Relaxed structures from a DFT study of these cases:
- W on Ga's site with added H near the interface of amorphous HfO2 on amorphous InGa3Zn2O8
- W on Ga's site near the interface of amorphous HfO2 on amorphous InGa3Zn2O8

They can include metastable forms and reference structures, such as a clean host or a free molecule. Learned potentials proposed many of the starting structures, and made any amorphous part.

A periodic cell (Ga29Hf40In10O160WZn20, charge +3), relaxed in HSE06:
260
Lattice="11 0 0 0 11 0 0 0 25.96" pbc="T T T"
Ga 0.902 4.91 0.141
O 0.615 1.408 0.444
Ga 1.867 9.347 0.531
O 4.441 10.927 0.625
O 4.55 5.724 0.779
O 0.645 8.002 0.762
Zn 4.856 1.847 0.909
O 10.295 5.834 0.926
O 3.501 8.446 0.923
In 9.691 2.43 0.984
O 7.73 9.965 1.307
O 1.853 5.593 1.621
Zn 7.29 0.821 1.714
O 7.221 5.806 1.675
Zn 7.153 7.934 1.738
In 9.811 9.861 1.794
O 1.031 10.348 1.878
O 3.211 1.953 2.04
Ga 1.422 1.308 2.148
O 6.26 2.597 2.114
Zn 5.722 4.553 2.103
Ga 4.591 9.746 2.083
Zn 2.706 3.841 2.216
Ga 0.508 6.806 2.238
O 9.132 7.818 2.216
Ga 8.938 5.554 2.446
In 3.485 6.814 2.444
O 9.38 0.889 2.46
O 0.865 3.144 2.547
O 9.02 3.679 2.527
O 5.331 8.059 2.848
O 5.81 0.026 3.018
O 1.689 7.837 3.225
O 4.035 4.806 3.326
O 3.349 10.144 3.387
O 10.575 5.829 3.529
Zn 4.059 0.99 3.6
Zn 7.648 2.803 3.565
Ga 1.503 9.676 3.649
O 1.155 0.724 4.006
Ga 0.255 4.15 3.95
O 10.355 9.61 3.958
O 8.147 6.125 4.151
In 9.176 7.909 4.37
In 10.084 0.79 4.49
Ga 6.795 10.612 4.487
Ga 5.625 7.807 4.692
O 7.235 8.86 4.686
O 3.656 6.976 4.77
O 8.02 0.989 4.915
O 6.61 3.667 4.88
O 10.378 2.989 5.076
O 1.56 4.931 5.133
Ga 3.401 5.126 5.064
O 3.604 1.911 5.169
Ga 7.334 5.199 5.469
O 1.767 9.508 5.561
Zn 5.1 2.854 5.846
O 6.013 6.414 5.796
O 5.927 0.15 6.016
In 1.957 0.944 5.972
Ga 2.905 8.155 5.967
O 10.131 7.53 6.316
O 4.673 8.665 6.356
O 10.699 0.139 6.45
Zn 0.786 6.11 6.494
O 4.098 4.456 6.605
Zn 0.12 9.24 6.635
Ga 7.483 1.081 6.78
Ga 10.605 3.194 6.87
O 8.358 5.133 7.038
Ga 4.805 10.325 7.158
O 6.257 2.371 7.33
O 1.021 2.14 7.411
O 1.978 7.415 7.403
O 3.145 0.034 7.501
O 9.11 2.219 7.469
Zn 5.586 7.181 7.476
Ga 8.948 6.798 7.594
O 0.179 4.739 7.755
O 8.312 10.665 7.755
O 7.42 7.728 8.004
Ga 9.942 0.558 8.153
Ga 4.335 4.587 8.408
In 7.687 3.58 8.487
O 0.419 9.89 8.661
O 5.762 10.219 8.7
O 4.267 6.513 8.828
Ga 7.444 9.393 8.839
Zn 5.368 1.661 9.039
Zn 1.852 2.671 8.996
O 10.229 6.916 9.026
Ga 2.225 10.433 8.985
O 3.764 2.999 9.148
O 6.077 4.763 9.052
Ga 2.542 7.349 9.263
O 9.367 4.36 9.52
O 3.363 9.086 9.526
O 7.186 1.866 9.551
W 10.844 5.263 9.688
O 1.88 5.635 9.768
O 9.852 0.874 9.989
O 1.964 0.884 10.087
Ga 10.697 8.864 10.07
O 8.86 9.018 10.125
In 5.909 6.411 10.294
O 0.797 3.549 10.429
O 6.351 8.523 10.431
Ga 4.879 9.806 10.53
O 4.799 0.665 10.591
O 1.231 7.993 10.619
Ga 8.241 1.415 10.885
Zn 0.424 0.494 11.137
O 7.786 6.231 11.197
In 3.442 1.913 11.335
Ga 7.956 8.044 11.419
O 10.768 5.578 11.477
O 8.474 3.07 11.599
Ga 1.931 4.854 11.602
O 3.542 3.947 11.754
O 10.888 9.677 11.865
In 10.357 3.199 12.149
O 4.933 6.55 12.099
O 4.572 9.524 12.329
O 7.78 0.422 12.363
Zn 7.845 4.721 12.439
Ga 1.02 8.164 12.508
O 10.79 1.27 12.771
Ga 4.732 4.891 12.774
O 1.981 6.353 12.811
O 2.608 1.032 12.967
Zn 9.566 10.634 12.971
O 1.091 3.808 13.145
O 7.647 8.437 13.132
O 6.229 3.953 13.198
Zn 5.684 8.19 13.155
O 10.528 7.482 13.463
Zn 3.346 10.272 13.541
O 9.403 4.539 13.69
Hf 0.152 5.626 13.916
O 2.071 8.661 13.995
Hf 7.09 0.78 14.26
Hf 1.286 1.83 14.284
Zn 8.944 7.883 14.468
O 4.237 5.129 14.563
Hf 3.172 6.947 14.689
O 8.758 10.666 14.759
O 5.368 1.848 14.947
O 4.977 7.861 14.925
O 10.557 2.529 15.182
O 0.543 0.159 15.305
O 8.047 2.154 15.338
Hf 5.684 3.861 15.253
O 1.64 5.746 15.31
O 6.066 10.428 15.319
O 3.149 10.599 15.44
O 2.461 2.631 15.629
O 7.256 4.976 15.717
O 10.173 5.798 15.727
Hf 9.166 4.015 15.807
Hf 9.737 0.882 16.046
O 8.051 7.919 16.103
Hf 1.491 9.54 16.198
Hf 4.623 0.546 16.415
Hf 6.191 8.679 16.463
O 2.694 7.725 16.554
O 0.001 8.093 16.703
O 0.172 3.968 17.141
Hf 0.756 6.203 17.096
O 5.364 3.948 17.217
Hf 2.003 3.105 17.456
O 10.078 10.376 17.461
O 5.514 7.134 17.612
O 4.804 9.736 17.619
O 6.098 1.128 17.709
O 8.55 4.261 17.712
O 9.553 1.846 17.843
Hf 9.158 8.482 17.785
O 3.598 1.763 17.916
Hf 6.903 5.524 17.864
O 2.171 10.075 17.913
O 2.337 5.014 18.03
O 7.424 9.571 17.991
Hf 3.669 8.069 18.429
O 1.096 1.657 18.569
O 8.277 6.808 18.67
Hf 5.375 2.754 18.895
Hf 10.136 3.621 18.909
O 10.823 5.745 18.909
O 1.705 7.546 19.016
Hf 10.255 0.445 19.183
Hf 6.62 10.979 19.343
Hf 2.758 0.429 19.398
O 6.247 4.642 19.542
O 10.177 8.403 19.559
O 3.896 6.47 19.721
O 7.051 2.049 19.86
O 4.737 0.923 20.037
Hf 1.842 5.664 19.967
O 3.443 9.424 20.049
O 8.544 10.787 20.113
O 0.904 3.849 20.223
O 0.874 10.733 20.207
O 8.954 4.505 20.273
O 10.004 2.068 20.434
O 4.226 3.436 20.442
Hf 9.509 6.481 20.442
Hf 0.959 8.75 20.569
O 6.267 9.782 20.996
O 2.427 1.58 21.138
Hf 4.777 5.325 21.224
Hf 7.63 3.341 21.29
O 0.458 6.765 21.296
O 8.123 7.686 21.319
Hf 0.642 2.315 21.551
O 2.713 5.6 21.785
Hf 8.229 9.624 21.826
Hf 4.459 9.043 21.869
Hf 4.261 2.01 22.03
O 5.362 7.192 22.038
O 10.369 9.449 21.962
O 6.657 4.93 22.057
O 2.36 8.437 22.115
O 9.175 5.708 22.445
O 6.264 2.174 22.494
O 4.263 10.958 22.526
O 8.728 2.864 22.923
O 4.265 3.973 22.908
Hf 7.307 6.696 22.95
O 0.541 3.498 23.142
Hf 1.703 6.788 23.104
O 0.497 0.962 23.254
O 7.327 8.709 23.505
O 8.77 10.769 23.495
Hf 10.75 10.169 23.767
Hf 9.695 4.408 23.88
O 3.221 1.73 24.047
O 0.402 8.224 23.989
O 4.322 8.913 24.024
Hf 7.157 2.194 24.369
O 3.157 6.35 24.436
O 0.355 5.816 24.493
O 5.833 5.947 24.492
Hf 3.984 10.857 24.549
O 6.133 0.319 24.622
Hf 1.319 2.197 24.698
O 8.555 6.488 24.712
Hf 4.198 4.483 24.787
O 1.967 10.346 24.974
O 8.145 3.851 25.135
Hf 7.557 9.984 25.144
O 5.496 3.014 25.372
Hf 10.225 7.38 25.398
Hf 4.698 7.453 25.37
O 10.746 3.522 25.525
O 9.671 9.427 25.516
O 2.398 3.822 25.567
Zn 7.251 5.418 25.781
O 8.234 1.226 25.862
O 6.359 8.379 25.938

A periodic cell (Ga29Hf40In10O160WZn20, charge +2, net moment 1 μB), relaxed in HSE06:
260
Lattice="11 0 0 0 11 0 0 0 25.96" pbc="T T T"
Ga 0.897 4.915 0.144
O 0.614 1.416 0.443
Ga 1.863 9.353 0.535
O 4.441 10.937 0.626
O 4.545 5.733 0.78
O 0.64 8.009 0.756
Zn 4.857 1.857 0.912
O 10.29 5.843 0.924
O 3.496 8.455 0.921
In 9.687 2.44 0.986
O 7.726 9.976 1.304
O 1.849 5.604 1.619
Zn 7.291 0.833 1.718
O 7.216 5.821 1.68
Zn 7.15 7.947 1.744
In 9.805 9.874 1.8
O 1.026 10.358 1.876
O 3.211 1.968 2.039
Ga 1.421 1.319 2.148
O 6.259 2.606 2.115
Zn 5.725 4.566 2.127
Ga 4.591 9.758 2.084
Zn 2.711 3.856 2.227
Ga 0.498 6.816 2.236
O 9.131 7.831 2.228
In 3.478 6.828 2.449
O 9.374 0.903 2.46
O 0.864 3.158 2.534
O 9 3.69 2.515
Ga 8.931 5.564 2.462
O 5.329 8.076 2.842
O 5.808 0.039 3.022
O 1.677 7.853 3.216
O 4.041 4.825 3.33
O 3.343 10.158 3.38
O 10.572 5.831 3.524
Zn 4.059 1.002 3.602
Zn 7.649 2.812 3.579
Ga 1.496 9.69 3.652
Ga 0.271 4.162 3.948
O 1.157 0.74 4.003
O 10.345 9.64 3.954
O 8.146 6.139 4.162
In 9.161 7.936 4.387
In 10.086 0.806 4.499
Ga 6.787 10.638 4.502
Ga 5.614 7.833 4.694
O 7.223 8.884 4.68
O 3.652 7.005 4.759
O 8.018 1.013 4.916
O 6.595 3.696 4.867
O 10.367 2.997 5.047
O 1.578 4.96 5.103
Ga 3.418 5.153 5.077
O 3.612 1.923 5.169
Ga 7.322 5.221 5.484
O 1.763 9.519 5.554
O 5.988 6.428 5.783
Zn 5.101 2.87 5.864
O 5.919 0.181 6.026
In 1.962 0.961 5.977
Ga 2.917 8.181 5.975
O 10.123 7.573 6.291
Zn 0.772 6.171 6.439
O 4.685 8.691 6.351
O 10.732 0.175 6.47
O 4.101 4.47 6.618
Zn 0.129 9.257 6.663
Ga 7.482 1.112 6.793
Ga 10.599 3.233 6.843
O 8.3 5.164 7.068
Ga 4.808 10.345 7.177
O 6.268 2.404 7.34
O 1.064 2.243 7.352
O 2.002 7.42 7.393
O 3.131 0.024 7.501
O 9.119 2.24 7.46
Zn 5.621 7.201 7.479
O 0.037 4.849 7.625
Ga 9.01 6.792 7.634
O 8.314 10.676 7.728
O 7.451 7.741 7.988
Ga 9.923 0.572 8.154
Ga 4.324 4.588 8.432
In 7.705 3.604 8.517
O 0.42 9.837 8.658
O 5.782 10.238 8.707
O 4.302 6.52 8.816
Ga 7.46 9.397 8.835
Zn 1.863 2.621 8.989
O 10.267 6.98 9.034
Ga 2.216 10.386 8.986
Zn 5.387 1.688 9.077
O 3.773 2.977 9.144
O 6.057 4.72 9.12
Ga 2.567 7.33 9.262
O 7.218 1.856 9.543
O 3.397 9.074 9.504
O 9.359 4.382 9.573
W 10.912 5.176 9.644
O 1.931 5.6 9.722
O 9.862 0.894 9.976
Ga 10.688 8.696 10.001
O 1.954 0.838 10.081
O 8.852 9.061 10.132
In 5.923 6.406 10.306
O 0.851 3.473 10.43
O 6.347 8.518 10.431
Ga 4.888 9.811 10.534
O 4.797 0.672 10.612
O 1.292 7.976 10.632
Ga 8.256 1.404 10.895
Zn 0.402 0.416 11.122
O 7.8 6.243 11.213
In 3.403 1.909 11.332
Ga 7.961 8.062 11.415
Ga 1.891 4.868 11.611
O 10.938 5.445 11.601
O 8.487 3.03 11.658
O 3.51 3.945 11.758
O 10.866 9.613 11.842
In 10.404 3.21 12.106
O 4.941 6.538 12.106
O 4.58 9.513 12.331
O 7.772 0.387 12.351
Zn 7.868 4.711 12.43
Ga 1.02 8.153 12.512
O 10.787 1.246 12.751
Ga 4.714 4.875 12.766
O 2.044 6.354 12.855
O 2.61 1.004 12.974
Zn 9.572 10.602 12.961
O 7.652 8.423 13.14
O 1.122 3.723 13.238
O 6.23 3.957 13.186
Zn 5.688 8.169 13.152
O 10.549 7.465 13.49
Zn 3.345 10.253 13.538
O 9.401 4.526 13.71
Hf 0.167 5.593 13.889
O 2.063 8.661 14.014
Hf 7.091 0.775 14.243
Hf 1.277 1.829 14.264
Zn 8.945 7.826 14.465
O 4.249 5.114 14.57
Hf 3.172 6.922 14.684
O 8.749 10.668 14.751
O 5.362 1.846 14.932
O 4.976 7.857 14.927
O 10.55 2.503 15.208
Hf 5.708 3.855 15.236
O 0.527 0.13 15.31
O 8.03 2.158 15.332
O 1.647 5.721 15.316
O 6.063 10.436 15.323
O 3.164 10.571 15.447
O 2.475 2.56 15.646
O 7.263 4.987 15.719
O 10.179 5.792 15.725
Hf 9.176 4.007 15.796
Hf 9.728 0.865 16.047
O 8.045 7.915 16.102
Hf 1.496 9.527 16.177
Hf 4.612 0.564 16.397
Hf 6.184 8.681 16.454
O 2.688 7.705 16.562
O 10.997 8.089 16.71
O 0.165 3.96 17.142
Hf 0.752 6.195 17.08
O 5.377 3.94 17.209
Hf 1.994 3.088 17.446
O 10.055 10.368 17.474
O 5.512 7.135 17.611
O 4.808 9.738 17.63
O 6.09 1.127 17.706
O 8.548 4.256 17.712
Hf 9.155 8.473 17.779
O 3.596 1.764 17.93
O 9.545 1.838 17.851
Hf 6.901 5.519 17.852
O 2.17 10.063 17.909
O 2.333 4.995 18.033
O 7.42 9.564 17.992
Hf 3.666 8.072 18.419
O 1.089 1.651 18.573
O 8.275 6.801 18.672
Hf 5.371 2.752 18.888
Hf 10.128 3.616 18.904
O 10.823 5.741 18.909
O 1.704 7.544 19.024
Hf 10.243 0.438 19.185
Hf 6.605 10.968 19.331
Hf 2.752 0.418 19.391
O 6.244 4.638 19.54
O 10.171 8.398 19.561
O 3.894 6.467 19.715
O 7.043 2.044 19.858
O 4.731 0.917 20.04
Hf 1.838 5.659 19.957
O 3.434 9.421 20.053
O 8.528 10.785 20.114
O 0.894 3.848 20.232
O 0.867 10.728 20.208
O 8.951 4.502 20.276
O 9.995 2.063 20.438
O 4.224 3.434 20.442
Hf 9.505 6.48 20.437
Hf 0.956 8.745 20.563
O 6.257 9.775 20.994
O 2.422 1.575 21.138
Hf 4.773 5.325 21.215
Hf 7.621 3.34 21.282
O 0.452 6.764 21.298
O 8.117 7.684 21.319
Hf 0.637 2.312 21.546
O 2.709 5.6 21.779
Hf 8.219 9.623 21.822
Hf 4.452 9.043 21.869
Hf 4.256 2.007 22.023
O 5.354 7.191 22.038
O 10.358 9.451 21.96
O 6.651 4.931 22.055
O 2.354 8.438 22.119
O 9.169 5.711 22.448
O 6.258 2.174 22.493
O 4.259 10.958 22.528
O 8.72 2.866 22.92
O 4.259 3.972 22.907
Hf 7.3 6.696 22.949
O 0.533 3.495 23.14
Hf 1.698 6.787 23.098
O 0.491 0.962 23.257
O 7.317 8.711 23.504
O 8.76 10.771 23.492
Hf 10.74 10.17 23.762
Hf 9.691 4.407 23.875
O 3.215 1.731 24.047
O 0.396 8.226 23.985
O 4.318 8.915 24.026
Hf 7.153 2.199 24.366
O 3.154 6.354 24.432
O 0.351 5.817 24.491
O 5.83 5.949 24.494
O 6.13 0.323 24.621
Hf 3.98 10.86 24.55
Hf 1.315 2.201 24.696
O 8.546 6.499 24.713
Hf 4.194 4.487 24.783
O 1.965 10.349 24.976
O 8.136 3.86 25.127
Hf 7.551 9.987 25.142
O 5.492 3.017 25.369
Hf 10.221 7.383 25.394
Hf 4.693 7.454 25.374
O 10.739 3.528 25.524
O 9.664 9.431 25.513
O 2.392 3.83 25.56
Zn 7.249 5.426 25.787
O 8.232 1.235 25.859
O 6.355 8.384 25.94

A periodic cell (Ga29Hf40In10O160WZn20, charge +2, net moment 1 μB), relaxed in HSE06:
260
Lattice="11 0 0 0 11 0 0 0 25.96" pbc="T T T"
Ga 0.873 4.904 0.122
O 0.641 1.482 0.542
Ga 1.803 9.401 0.575
O 4.383 10.971 0.648
O 4.491 5.749 0.837
O 0.541 8.079 0.793
O 10.246 5.855 0.911
O 3.425 8.483 0.941
Zn 4.796 1.884 0.951
In 9.709 2.437 1.06
O 7.712 9.975 1.278
O 1.798 5.597 1.606
Zn 7.267 0.833 1.7
O 7.185 5.843 1.668
Zn 7.123 7.963 1.75
In 9.777 9.836 1.846
O 0.99 10.386 1.948
O 3.188 2.002 2.131
O 6.189 2.655 2.124
Zn 5.66 4.595 2.07
Ga 4.518 9.799 2.109
Ga 0.454 6.819 2.23
Ga 1.414 1.338 2.252
O 9.087 7.83 2.298
Zn 2.648 3.881 2.377
O 9.345 0.875 2.493
O 8.917 3.688 2.521
Ga 8.904 5.565 2.461
In 3.418 6.827 2.514
O 0.832 3.173 2.713
O 5.256 8.114 2.833
O 5.787 0.072 3.033
O 1.638 7.866 3.197
O 3.307 10.207 3.439
O 3.931 4.866 3.468
O 10.558 5.836 3.538
Zn 7.546 2.833 3.589
Zn 4.058 1.051 3.703
Ga 1.464 9.68 3.719
O 10.303 9.618 4.031
O 1.117 0.741 4.091
Ga 0.246 4.216 4.12
O 8.121 6.105 4.145
In 10.048 0.802 4.528
In 9.15 7.879 4.48
Ga 6.764 10.654 4.516
Ga 5.538 7.906 4.663
O 7.188 8.896 4.682
O 3.533 7.028 4.824
O 7.997 1.028 4.941
O 6.505 3.592 4.974
O 10.258 3.037 5.139
O 3.56 1.984 5.262
Ga 3.339 5.201 5.267
O 1.468 4.97 5.399
Ga 7.205 5.195 5.396
O 5.879 6.419 5.637
O 1.681 9.475 5.619
O 5.88 0.245 6.025
In 1.901 1.024 6.047
Zn 4.986 2.946 6.088
Ga 2.865 8.183 6.069
O 4.652 8.77 6.302
O 10.074 7.502 6.439
O 10.684 0.181 6.523
Zn 0.045 9.233 6.708
Ga 7.437 1.16 6.78
Ga 10.44 3.26 6.936
O 4.044 4.554 6.86
Zn 0.688 6.129 6.858
O 8.124 5.118 6.97
Ga 4.795 10.389 7.201
Zn 5.658 7.249 7.317
O 0.939 2.296 7.397
O 3.098 0.041 7.503
O 6.231 2.363 7.529
O 2.08 7.368 7.532
O 8.985 2.277 7.601
Ga 8.931 6.635 7.82
O 8.259 10.751 7.755
O 10.597 4.815 7.945
O 7.456 7.791 7.882
Ga 9.881 0.586 8.17
In 7.538 3.76 8.509
O 0.441 9.805 8.697
O 5.813 10.32 8.717
Ga 4.102 4.697 8.787
O 4.637 6.743 8.798
Ga 7.482 9.384 8.78
Zn 1.77 2.702 9.015
Ga 2.208 10.399 8.996
Zn 5.406 1.712 9.207
O 3.69 2.868 9.239
O 10.378 6.916 9.159
Ga 2.824 7.36 9.332
O 8.303 5.639 9.475
O 3.47 9.172 9.517
O 5.843 4.519 9.564
O 2.699 5.548 9.784
O 9.796 0.869 9.998
O 7.184 2.212 10.028
W 10.241 5.072 9.984
Ga 10.79 8.563 10.007
O 8.956 9.114 10.049
O 1.881 0.862 10.075
In 6.309 6.482 10.127
O 0.735 3.801 10.23
O 6.491 8.583 10.407
O 1.471 7.926 10.62
Ga 4.945 9.817 10.556
O 4.884 0.67 10.742
O 9.106 3.926 10.917
Ga 8.218 1.007 10.95
Zn 0.346 0.313 11.07
In 3.37 1.873 11.298
Ga 1.891 4.913 11.392
Zn 7.17 3.494 11.54
O 0.076 5.722 11.544
Ga 7.953 8.963 11.598
O 3.366 3.854 11.886
O 5.246 6.42 11.896
O 10.984 9.493 11.873
O 7.54 10.685 12.054
O 4.659 9.364 12.325
Ga 1.157 8.003 12.486
O 8.14 1.998 12.573
In 9.999 2.99 12.597
Ga 4.668 4.881 12.616
O 10.883 1.142 12.724
O 2.169 6.278 12.864
O 7.72 7.82 12.944
O 2.678 0.914 12.97
O 6.12 3.846 13.025
Zn 5.742 7.929 13.081
O 0.983 3.622 13.171
Zn 3.467 10.179 13.533
Zn 10.335 10.358 13.483
O 10.702 7.433 13.595
O 9.449 4.54 13.809
Hf 0.264 5.525 13.893
O 2.158 8.609 14.017
Hf 7.197 0.798 14.076
Hf 1.368 1.823 14.186
Zn 8.919 7.363 14.413
O 4.351 5.145 14.468
O 8.79 10.678 14.603
Hf 3.222 6.876 14.707
O 5.458 1.836 14.849
O 5.019 7.832 14.882
Hf 5.774 3.855 15.136
O 0.479 10.971 15.137
O 10.582 2.412 15.172
O 6.13 10.431 15.244
O 1.7 5.648 15.345
O 8.066 2.09 15.382
O 3.187 10.599 15.433
O 2.495 2.579 15.593
O 7.32 4.962 15.678
O 10.198 5.807 15.74
Hf 9.23 3.978 15.836
Hf 9.691 0.84 16.036
O 8.071 7.888 16.037
Hf 1.563 9.471 16.137
Hf 4.714 0.562 16.311
Hf 6.221 8.683 16.392
O 2.724 7.677 16.565
O 0.047 8.08 16.722
O 0.154 3.931 17.117
O 5.403 3.909 17.115
Hf 0.769 6.184 17.087
Hf 2.008 3.064 17.407
O 10.052 10.352 17.437
O 5.532 7.134 17.573
O 4.854 9.741 17.589
O 6.121 1.132 17.671
O 8.556 4.25 17.73
Hf 9.169 8.437 17.729
O 9.563 1.83 17.828
Hf 6.9 5.511 17.81
O 3.617 1.755 17.875
O 7.454 9.551 17.936
O 2.195 10.025 17.88
O 2.33 4.953 18.04
Hf 3.699 8.067 18.415
O 1.113 1.623 18.523
O 8.278 6.785 18.652
Hf 5.374 2.747 18.84
Hf 10.139 3.603 18.918
O 10.827 5.717 18.904
O 1.717 7.524 19.02
Hf 10.242 0.411 19.16
Hf 2.774 0.401 19.337
Hf 6.602 10.947 19.282
O 6.232 4.634 19.485
O 10.162 8.375 19.536
O 3.902 6.443 19.685
O 7.034 2.039 19.841
O 4.737 0.906 19.996
Hf 1.835 5.638 19.955
O 3.47 9.412 20.033
O 8.519 10.772 20.08
O 0.895 3.824 20.243
O 0.874 10.705 20.167
O 8.967 4.483 20.307
O 10.023 2.03 20.411
O 4.237 3.417 20.42
Hf 9.486 6.471 20.438
Hf 0.938 8.727 20.543
O 6.241 9.756 20.935
O 2.432 1.535 21.11
Hf 4.766 5.314 21.191
Hf 7.597 3.321 21.277
O 0.431 6.746 21.293
O 8.107 7.671 21.327
Hf 0.653 2.264 21.541
O 2.708 5.604 21.771
Hf 8.183 9.62 21.795
Hf 4.451 9.04 21.87
O 10.335 9.438 21.938
Hf 4.256 1.991 22.003
O 6.639 4.934 22.026
O 5.323 7.179 22.024
O 2.345 8.431 22.087
O 6.25 2.171 22.5
O 9.138 5.72 22.506
O 4.291 10.953 22.537
O 8.734 2.804 22.876
O 4.244 3.954 22.889
Hf 7.252 6.707 22.965
O 0.558 3.453 23.135
Hf 1.685 6.792 23.091
O 0.464 0.946 23.263
O 7.173 8.753 23.435
O 8.721 10.746 23.471
Hf 10.702 10.157 23.745
Hf 9.72 4.328 23.806
O 3.2 1.716 24.028
O 0.413 8.236 23.987
O 4.245 8.908 24.044
Hf 7.127 2.223 24.387
O 3.111 6.343 24.446
O 0.311 5.809 24.47
O 5.767 5.959 24.508
Hf 3.969 10.858 24.566
O 6.12 0.328 24.668
Hf 1.315 2.155 24.728
Hf 4.166 4.481 24.756
O 8.431 6.737 24.75
O 8.077 3.965 24.983
O 1.925 10.419 25.022
Hf 7.518 9.941 25.115
O 5.457 3.023 25.38
Hf 10.201 7.385 25.374
Hf 4.621 7.46 25.418
O 10.698 3.512 25.522
O 2.357 3.821 25.516
O 9.634 9.443 25.485
Zn 7.255 5.499 25.77
O 8.22 1.335 25.894
O 6.285 8.398 25.944
